Relaxed structures from a DFT study of the reaction O-H* + RuCpEt(CO)2 → O-Ru(C5H5)(CO)2* + C2H6 (first ligand exchange) on α-cristobalite SiO2(101) with 4.9 single silanols per nm²

They can include metastable forms and reference structures, such as a clean host or a free molecule. Learned potentials proposed many of the starting structures, and made any amorphous part.

A slab (C7H20O66RuSi32), relaxed in r2SCAN+rVV10 with the first 40 atoms held:
126
Lattice="12.8567 0 0 -2.0524 12.6918 0 0 0 27.5" pbc="T T F"
H 7.08 2.814 6
H 3.353 5.987 6
H -0.375 9.16 6
H 8.755 12.333 6
H 1.73 0.184 6.474
H 10.859 3.357 6.474
H 7.132 6.53 6.474
H 3.405 9.703 6.474
O 5.86 1.102 7.332
O 2.133 4.275 7.332
O 11.262 7.448 7.332
O 7.535 10.621 7.332
Si 6.589 2.542 7.355
Si 2.862 5.715 7.355
Si -0.866 8.888 7.355
Si 8.264 12.061 7.355
Si 2.254 0.295 7.843
O 9.267 0.518 7.773
Si 11.383 3.467 7.843
O 5.539 3.691 7.773
Si 7.656 6.64 7.843
O 1.812 6.864 7.773
Si 3.929 9.813 7.843
O 10.941 10.037 7.773
O 0 2.816 7.898
O 9.129 5.989 7.898
O 5.402 9.162 7.898
O 1.675 12.335 7.898
Si 5.232 0.017 8.345
O 2.383 1.84 8.29
Si 1.505 3.19 8.345
O 11.512 5.013 8.29
Si 10.634 6.363 8.345
O 7.785 8.186 8.29
Si 6.907 9.536 8.345
O 4.058 11.358 8.29
O 7.806 2.577 8.414
O 4.078 5.75 8.414
O 0.351 8.923 8.414
O 9.481 12.096 8.414
Si 9.1 1.72 8.848
O 10.409 2.67 8.865
Si 5.378 4.891 8.856
O 6.681 5.847 8.864
Si 1.649 8.069 8.856
O 2.958 9.013 8.865
Si 10.775 11.241 8.852
O -0.772 12.186 8.866
O 5.3 0.629 9.829
O 1.559 3.797 9.839
O 10.678 6.996 9.827
O 6.934 10.156 9.835
O 8.86 1.155 10.339
O 5.189 4.33 10.359
O 1.434 7.536 10.369
O 10.517 10.712 10.359
O 0.124 2.082 11.22
O 9.256 5.273 11.206
O 1.835 11.596 11.224
Si 4.646 0.334 11.271
Si 0.923 3.491 11.287
Si 10.026 6.695 11.264
O 5.533 8.455 11.265
Si 6.296 9.886 11.288
O 3.608 1.536 11.566
O -0.111 4.688 11.628
O 8.993 7.879 11.629
O 5.27 11.071 11.656
Si 9.388 1.323 11.857
Si 5.662 4.493 11.901
Si 1.912 7.706 11.906
Si 11.054 10.851 11.878
O 10.86 0.676 11.975
O -0.327 10.224 11.969
O 7.155 3.913 12.111
O 3.394 7.102 12.094
Si 12.373 1.086 12.345
O 9.53 2.878 12.282
O 5.746 6.05 12.336
O 5.798 0.364 12.403
O 2.067 3.472 12.427
Si 8.704 4.262 12.355
O 11.193 6.697 12.388
Si 4.936 7.444 12.387
O 1.973 9.236 12.42
O 7.475 9.884 12.4
Si 1.183 10.667 12.397
O -1.712 12.386 12.395
O 8.379 0.542 12.84
Si 3.406 2.611 12.763
O 4.64 3.662 12.832
Si -0.35 5.819 12.753
O 0.904 6.839 12.841
Si 8.785 9.014 12.763
Si 5.072 12.215 12.797
O 10.066 10.001 12.85
O 12.461 1.902 13.753
O 8.922 4.99 13.805
O 1.269 11.492 13.756
O 5.059 8.148 13.857
H -0.473 8.681 13.912
H 3.339 0.833 14.052
O 3.232 1.797 14.154
H 9.819 4.93 14.16
O -0.681 5.105 14.18
H 8.672 7.346 14.237
H 5.951 8.24 14.213
O 8.517 8.299 14.204
H -0.414 4.179 14.251
H 4.589 10.639 14.278
O 4.945 11.533 14.26
H -0.038 1.46 14.53
C -0.255 8.888 14.947
H 1.886 8.246 15.163
C 1.002 8.679 15.604
Ru 0.578 10.904 15.642
H 10.669 9.707 15.655
C -0.512 12.393 15.83
C -1.162 9.444 15.868
O 0.773 0.533 16.047
C 2.025 11.814 16.413
C 0.852 9.119 16.947
O 2.889 12.322 16.961
C -0.473 9.621 17.115
H 1.616 9.099 17.709
H -0.897 10.002 18.03

A slab (C7H20O66RuSi32), relaxed in r2SCAN+rVV10 with the first 40 atoms held:
126
Lattice="12.8567 0 0 -2.0524 12.6918 0 0 0 27.5" pbc="T T F"
H 7.08 2.814 6
H 3.353 5.987 6
H -0.375 9.16 6
H 8.755 12.333 6
H 1.73 0.184 6.474
H 10.859 3.357 6.474
H 7.132 6.53 6.474
H 3.405 9.703 6.474
O 5.86 1.102 7.332
O 2.133 4.275 7.332
O 11.262 7.448 7.332
O 7.535 10.621 7.332
Si 6.589 2.542 7.355
Si 2.862 5.715 7.355
Si -0.866 8.888 7.355
Si 8.264 12.061 7.355
Si 2.254 0.294 7.843
O 9.266 0.518 7.774
Si 11.383 3.467 7.843
O 5.539 3.691 7.774
Si 7.656 6.64 7.843
O 1.812 6.864 7.774
Si 3.929 9.813 7.843
O 10.942 10.037 7.774
O 0 2.816 7.898
O 9.129 5.989 7.898
O 5.402 9.162 7.898
O 1.675 12.335 7.898
Si 5.232 0.017 8.345
O 2.383 1.84 8.29
Si 1.505 3.19 8.345
O 11.512 5.013 8.29
Si 10.634 6.363 8.345
O 7.785 8.186 8.29
Si 6.907 9.536 8.345
O 4.058 11.358 8.29
O 7.806 2.577 8.414
O 4.078 5.75 8.414
O 0.351 8.923 8.414
O 9.48 12.096 8.414
Si 1.646 8.063 8.846
Si 9.106 1.719 8.852
O 10.407 2.676 8.864
Si 5.378 4.897 8.858
O 6.684 5.846 8.863
O 2.952 9.015 8.865
Si 10.783 11.238 8.852
O -0.777 12.199 8.862
O 5.232 0.648 9.834
O 1.519 3.83 9.824
O 10.629 7.005 9.827
O 6.976 10.163 9.821
O 1.404 7.459 10.322
O 8.924 1.142 10.351
O 5.19 4.378 10.378
O 10.625 10.659 10.353
O 0.003 2.211 11.242
O 5.446 8.553 11.236
Si 6.262 9.952 11.245
Si 4.577 0.423 11.293
Si 0.827 3.606 11.256
O 9.198 5.368 11.297
Si 9.976 6.789 11.282
O 1.7 11.72 11.278
O 5.26 11.194 11.472
O 3.599 1.662 11.645
O -0.171 4.831 11.581
O 8.961 8 11.625
Si 1.92 7.679 11.838
Si 9.362 1.357 11.893
Si 5.643 4.602 11.921
Si 11.078 10.908 11.89
O 3.389 7.046 12.012
O 10.835 0.757 12.191
O 7.105 3.972 12.174
O 2.056 9.251 12.167
O -0.325 10.288 12.21
O -1.669 12.484 12.22
O 9.46 2.922 12.272
O 5.76 6.16 12.345
O 5.739 0.392 12.418
Si 12.388 1.15 12.378
O 1.976 3.599 12.392
Si 8.658 4.318 12.413
O 11.154 6.822 12.39
Si 4.892 7.527 12.37
O 7.4 9.958 12.4
Si 1.241 10.627 12.392
Si -0.393 5.944 12.739
Si 5.017 12.197 12.728
O 8.313 0.56 12.834
Si 3.329 2.798 12.769
O 0.889 6.924 12.834
Si 8.753 9.137 12.764
O 9.983 10.182 12.83
O 4.581 3.815 12.854
O 5.033 8.221 13.828
O -0.225 1.806 13.853
O 8.867 4.948 13.898
H 4.94 9.187 13.892
O 1.566 11.195 13.881
O 4.808 11.268 14.017
H 2.511 11.188 14.095
H 0.686 1.768 14.177
O 2.964 2.148 14.214
H 9.782 5.106 14.17
O -0.748 5.211 14.151
O 8.63 8.485 14.245
H -0.365 4.34 14.304
H 8.121 7.671 14.317
H 7.853 11.761 14.301
H 3.634 1.665 14.704
C 7.558 11.918 15.328
H 9.259 1.427 15.379
C 9.232 0.474 15.883
C 6.029 0.393 16.035
Ru 5.344 11.828 15.952
O 5.199 1.187 16.112
H 7.617 9.856 16.155
C 7.39 10.901 16.3
C 4.225 10.508 16.672
C 8.82 0.234 17.237
O 3.596 9.71 17.198
C 6.897 11.531 17.493
H 8.493 0.98 17.944
H 6.68 11.039 18.428

A slab (C7H20O66RuSi32), relaxed in r2SCAN+rVV10 with the first 40 atoms held:
126
Lattice="12.8567 0 0 -2.0524 12.6918 0 0 0 27.5" pbc="T T F"
H 7.08 2.814 6
H 3.353 5.987 6
H -0.375 9.16 6
H 8.755 12.333 6
H 1.73 0.184 6.474
H 10.859 3.357 6.474
H 7.132 6.53 6.474
H 3.405 9.703 6.474
O 5.86 1.102 7.332
O 2.133 4.275 7.332
O 11.262 7.448 7.332
O 7.535 10.621 7.332
Si 6.589 2.542 7.355
Si 2.862 5.715 7.355
Si -0.866 8.888 7.355
Si 8.264 12.061 7.355
Si 2.254 0.294 7.843
O 9.266 0.518 7.774
Si 11.383 3.467 7.843
O 5.539 3.691 7.774
Si 7.656 6.64 7.843
O 1.812 6.864 7.774
Si 3.929 9.813 7.843
O 10.942 10.037 7.774
O 0 2.816 7.898
O 9.129 5.989 7.898
O 5.402 9.162 7.898
O 1.675 12.335 7.898
Si 5.232 0.017 8.345
O 2.383 1.84 8.29
Si 1.505 3.19 8.345
O 11.512 5.013 8.29
Si 10.634 6.363 8.345
O 7.785 8.186 8.29
Si 6.907 9.536 8.345
O 4.058 11.358 8.29
O 7.806 2.577 8.414
O 4.078 5.75 8.414
O 0.351 8.923 8.414
O 9.48 12.096 8.414
Si 9.103 1.718 8.851
O 10.407 2.673 8.865
Si 5.377 4.893 8.857
O 6.682 5.845 8.865
Si 1.648 8.066 8.852
O 2.955 9.016 8.865
Si 10.784 11.24 8.853
O -0.774 12.199 8.862
O 5.273 0.682 9.805
O 1.54 3.822 9.83
O 10.627 6.978 9.838
O 6.924 10.166 9.829
O 8.9 1.129 10.341
O 1.419 7.507 10.349
O 5.176 4.347 10.368
O 10.629 10.678 10.361
Si 4.61 0.396 11.237
O 0.034 2.179 11.217
O 1.808 11.651 11.194
Si 0.856 3.574 11.264
O 9.188 5.357 11.339
Si 9.983 6.771 11.303
O 5.497 8.49 11.268
Si 6.27 9.919 11.28
O 3.55 1.574 11.559
O -0.136 4.796 11.605
O 8.992 7.998 11.639
O 5.224 11.106 11.608
Si 9.368 1.327 11.877
Si 5.635 4.519 11.913
Si 1.93 7.688 11.875
Si -1.754 10.905 11.895
O 3.399 7.05 12.039
O 10.848 0.727 12.113
O 7.102 3.89 12.146
O -0.276 10.32 12.17
O 9.473 2.892 12.263
O 2.075 9.247 12.285
O -1.653 12.477 12.266
O 5.771 0.447 12.352
Si 12.382 1.138 12.354
O 2.001 3.529 12.412
Si 8.646 4.274 12.42
O 5.738 6.067 12.364
O 11.171 6.779 12.4
Si 4.922 7.462 12.386
O 7.435 9.952 12.399
Si 1.286 10.652 12.369
Si 3.335 2.67 12.73
O 8.339 0.528 12.834
O 4.592 3.683 12.836
Si -0.372 5.911 12.76
O 0.897 6.91 12.846
Si 8.781 9.133 12.788
O 10.049 10.134 12.839
Si 5.001 12.216 12.778
O -0.288 1.843 13.82
O 1.586 11.388 13.801
O 8.786 4.843 13.932
O 5.124 8.118 13.861
H 4.902 9.052 13.98
H 3.237 0.919 14.099
O 3.081 1.875 14.136
H 2.526 11.372 14.061
H 0.602 1.785 14.189
H 6.329 2.049 14.223
H -0.452 4.24 14.239
O -0.687 5.173 14.175
H 9.648 5.177 14.209
O 4.653 11.485 14.154
O 8.637 8.481 14.26
H 7.8 8.051 14.461
C 6.597 1.838 15.249
H 8.808 2.095 15.227
C 7.911 1.84 15.769
Ru 5.067 12.41 16.003
C 6.708 11.509 16.098
H 4.613 1.419 16.176
O 7.738 11.027 16.215
C 5.686 1.463 16.273
C 4.194 11.016 16.889
C 7.828 1.455 17.151
C 6.457 1.227 17.459
O 3.654 10.214 17.503
H 8.653 1.385 17.842
H 6.066 0.946 18.425
